Relaxed structures: Mn7CuN2

In Mn7CuN2, every Mn atom was replaced by Co or Ni. Each began in the structure of Mn7CuN2, and the atoms and the lattice relaxed within its symmetry.

Mn7CuN2 (P4/mmm), spin-polarized, relaxed in r2SCAN (VASP):
{"group": "P4/mmm", "cell": {"a": 3.95, "c": 7.983}, "sites": [["Cu", "1d", 0.5, 0.5, 0.5], ["Mn", "1a", 0, 0, 0], ["Mn", "1b", 0, 0, 0.5], ["Mn", "1c", 0.5, 0.5, 0], ["Mn", "4i", 0, 0.5, 0.2589], ["N", "2g", 0, 0, 0.2518]]}

Co7CuN2 (P4/mmm), spin-polarized, relaxed in PBEsol (VASP):
{"group": "P4/mmm", "cell": {"a": 3.672, "c": 7.35}, "sites": [["Co", "1a", 0, 0, 0], ["Co", "1b", 0, 0, 0.5], ["Co", "1c", 0.5, 0.5, 0], ["Co", "4i", 0, 0.5, 0.2404], ["Cu", "1d", 0.5, 0.5, 0.5], ["N", "2g", 0, 0, 0.2525]]}

Ni7CuN2 (P4/mmm), spin-polarized, relaxed in PBEsol (VASP):
{"group": "P4/mmm", "cell": {"a": 3.682, "c": 7.366}, "sites": [["Cu", "1d", 0.5, 0.5, 0.5], ["N", "2g", 0, 0, 0.25], ["Ni", "1a", 0, 0, 0], ["Ni", "1b", 0, 0, 0.5], ["Ni", "1c", 0.5, 0.5, 0], ["Ni", "4i", 0, 0.5, 0.2483]]}

Ni7CuN2 (P4/mmm), held on the lattice of Mn7CuN2, spin-polarized, relaxed in r2SCAN (VASP):
{"group": "P4/mmm", "cell": {"a": 3.949, "c": 7.985}, "sites": [["Cu", "1d", 0.5, 0.5, 0.5], ["N", "2g", 0, 0, 0.2509], ["Ni", "1a", 0, 0, 0], ["Ni", "1b", 0, 0, 0.5], ["Ni", "1c", 0.5, 0.5, 0], ["Ni", "4i", 0, 0.5, 0.2439]]}

Ni7CuN2 (P4/mmm), held on the lattice of Mn7CuN2, spin-polarized, relaxed in PBEsol (VASP):
{"group": "P4/mmm", "cell": {"a": 3.678, "c": 7.573}, "sites": [["Cu", "1d", 0.5, 0.5, 0.5], ["N", "2g", 0, 0, 0.2502], ["Ni", "1a", 0, 0, 0], ["Ni", "1b", 0, 0, 0.5], ["Ni", "1c", 0.5, 0.5, 0], ["Ni", "4i", 0, 0.5, 0.2481]]}
